Relaxed structures: R-3m TlSbTe2(0001) on P63/mmc WSe2(0001)

4 cells of TlSbTe2(0001) on 7 of WSe2(0001), with [2-1-10] along [5-4-10]; the film is strained by −1.9% and −1.9% in the plane and +2.6% along its normal. The learned potential PET-MAD placed the film on the substrate, for up to three pairs of terminations. DFT then relaxed up to 6 Å on each side of the interface, with the rest of the substrate held and the rest of the film rigid, and the same atoms of each slab alone.

The interface (12 Sb, 56 Se, 24 Te, 12 Tl and 28 W atoms), relaxed in r2SCAN+rVV10:
132
Lattice="-1.6497 8.5719 0 -6.5986 -5.7146 0 0 0 64" pbc="T T F"
Se -6.592 -1.912 7.317
Se -3.293 -1.912 7.317
Se -4.942 0.946 7.317
Se -1.643 0.946 7.317
Se -6.592 3.803 7.317
Se -3.293 3.803 7.317
Se -1.643 6.66 7.317
W -6.595 -3.817 8.98
W -4.945 -0.959 8.98
W -1.646 -0.959 8.98
W -6.595 1.898 8.98
W -3.296 1.898 8.98
W -4.945 4.755 8.98
W -1.646 4.755 8.98
Se -6.595 -1.912 10.641
Se -3.296 -1.912 10.641
Se -4.945 0.945 10.641
Se -1.646 0.945 10.641
Se -6.595 3.803 10.641
Se -3.296 3.803 10.641
Se -1.646 6.66 10.641
Se -6.599 -3.81 13.957
Se -4.949 -0.952 13.957
Se -1.65 -0.952 13.957
Se -6.599 1.905 13.957
Se -3.299 1.905 13.957
Se -4.949 4.762 13.957
Se -1.65 4.762 13.957
W -6.599 -1.905 15.623
W -3.299 -1.905 15.623
W -4.949 0.952 15.623
W -1.65 0.952 15.623
W -6.599 3.81 15.623
W -3.299 3.81 15.623
W -1.65 6.667 15.623
Se -6.599 -3.81 17.289
Se -4.949 -0.952 17.289
Se -1.65 -0.952 17.289
Se -6.599 1.905 17.289
Se -3.299 1.905 17.289
Se -4.949 4.762 17.289
Se -1.65 4.762 17.289
Se -6.599 -1.905 20.498
Se -3.299 -1.905 20.498
Se -4.949 0.952 20.498
Se -1.65 0.952 20.498
Se -6.599 3.81 20.498
Se -3.299 3.81 20.498
Se -1.65 6.667 20.498
W -6.599 -3.81 22.165
W -4.949 -0.952 22.165
W -1.65 -0.952 22.165
W -6.599 1.905 22.165
W -3.299 1.905 22.165
W -4.949 4.762 22.165
W -1.65 4.762 22.165
Se -6.599 -1.905 23.831
Se -3.299 -1.905 23.831
Se -4.949 0.952 23.831
Se -1.65 0.952 23.831
Se -6.599 3.81 23.831
Se -3.299 3.81 23.831
Se -1.65 6.667 23.831
Se -6.611 -3.792 27.101
Se -4.971 -0.931 27.097
Se -1.666 -0.939 27.097
Se -6.614 1.922 27.105
Se -3.312 1.924 27.101
Se -4.969 4.773 27.096
Se -1.667 4.783 27.099
W -6.62 -1.884 28.766
W -3.326 -1.896 28.755
W -4.961 0.968 28.769
W -1.659 0.967 28.763
W -6.613 3.828 28.772
W -3.315 3.834 28.765
W -1.666 6.68 28.77
Se -6.614 -3.787 30.436
Se -4.966 -0.939 30.434
Se -1.683 -0.945 30.416
Se -6.613 1.922 30.436
Se -3.301 1.93 30.422
Se -4.965 4.781 30.44
Se -1.667 4.781 30.444
Tl -0.396 -0.166 33.396
Tl -4.68 1.158 33.377
Te -5.452 -1.27 35.207
Te -2.123 1.747 35.215
Te -2.948 5.922 35.173
Te -6.183 3.196 35.275
Sb -2.951 -0.741 36.815
Sb -7.081 0.686 36.844
Sb -6.267 -3.615 37.125
Sb -3.781 3.532 37.132
Te -3.775 -3.077 38.734
Te -0.48 -0.244 38.745
Te -4.585 1.196 38.744
Te -1.278 4.069 38.75
Tl -5.418 -1.188 40.962
Tl -2.118 1.669 40.962
Tl -6.242 3.098 40.962
Tl -2.943 5.955 40.962
Te -6.242 -3.569 43.181
Te -2.943 -0.712 43.181
Te -7.067 0.717 43.181
Te -3.768 3.574 43.181
Sb -3.768 -3.093 44.942
Sb -0.469 -0.236 44.942
Sb -4.593 1.193 44.942
Sb -1.293 4.05 44.942
Te -5.418 -1.188 46.703
Te -2.118 1.669 46.703
Te -6.242 3.098 46.703
Te -2.943 5.955 46.703
Tl -6.242 -3.569 48.921
Tl -2.943 -0.712 48.921
Tl -7.067 0.717 48.921
Tl -3.768 3.574 48.921
Te -3.768 -3.093 51.139
Te -0.469 -0.236 51.139
Te -4.593 1.193 51.139
Te -1.293 4.05 51.139
Sb -5.399 -1.131 52.765
Sb -2.925 6.012 52.765
Sb -2.115 1.692 53.092
Sb -6.239 3.12 53.092
Te -6.234 -3.544 54.741
Te -2.953 -0.745 54.683
Te -7.077 0.683 54.683
Te -3.759 3.599 54.741
Tl -0.474 -0.251 56.675
Tl -4.598 1.178 56.675

The strained slab of R-3m TlSbTe2(0001) alone (12 Sb, 24 Te and 12 Tl atoms), relaxed in r2SCAN+rVV10:
48
Lattice="-1.6497 8.5719 0 -6.5986 -5.7146 0 0 0 38.4" pbc="T T F"
Tl -0.465 -0.216 7.524
Tl -4.588 1.211 7.524
Te -5.428 -1.21 9.427
Te -2.954 5.933 9.427
Te -2.102 1.723 9.473
Te -6.227 3.151 9.473
Sb -2.952 -0.731 11.065
Sb -7.077 0.698 11.064
Sb -6.264 -3.624 11.379
Sb -3.79 3.519 11.379
Te -3.765 -3.075 12.98
Te -0.47 -0.233 12.993
Te -4.594 1.195 12.993
Te -1.29 4.068 12.98
Tl -5.419 -1.189 15.241
Tl -2.119 1.668 15.241
Tl -6.244 3.097 15.241
Tl -2.944 5.954 15.241
Te -6.244 -3.57 17.459
Te -2.944 -0.713 17.459
Te -7.068 0.716 17.459
Te -3.769 3.573 17.459
Sb -3.769 -3.094 19.22
Sb -0.47 -0.236 19.22
Sb -4.594 1.192 19.22
Sb -1.295 4.05 19.22
Te -5.419 -1.189 20.981
Te -2.119 1.668 20.981
Te -6.244 3.097 20.981
Te -2.944 5.954 20.981
Tl -6.244 -3.57 23.2
Tl -2.944 -0.713 23.2
Tl -7.068 0.716 23.2
Tl -3.769 3.573 23.2
Te -3.769 -3.094 25.418
Te -0.47 -0.236 25.418
Te -4.594 1.192 25.418
Te -1.295 4.05 25.418
Sb -5.4 -1.132 27.043
Sb -2.926 6.011 27.043
Sb -2.116 1.691 27.371
Sb -6.24 3.119 27.371
Te -6.235 -3.545 29.02
Te -2.954 -0.746 28.962
Te -7.078 0.683 28.962
Te -3.76 3.598 29.02
Tl -0.475 -0.252 30.953
Tl -4.599 1.177 30.953
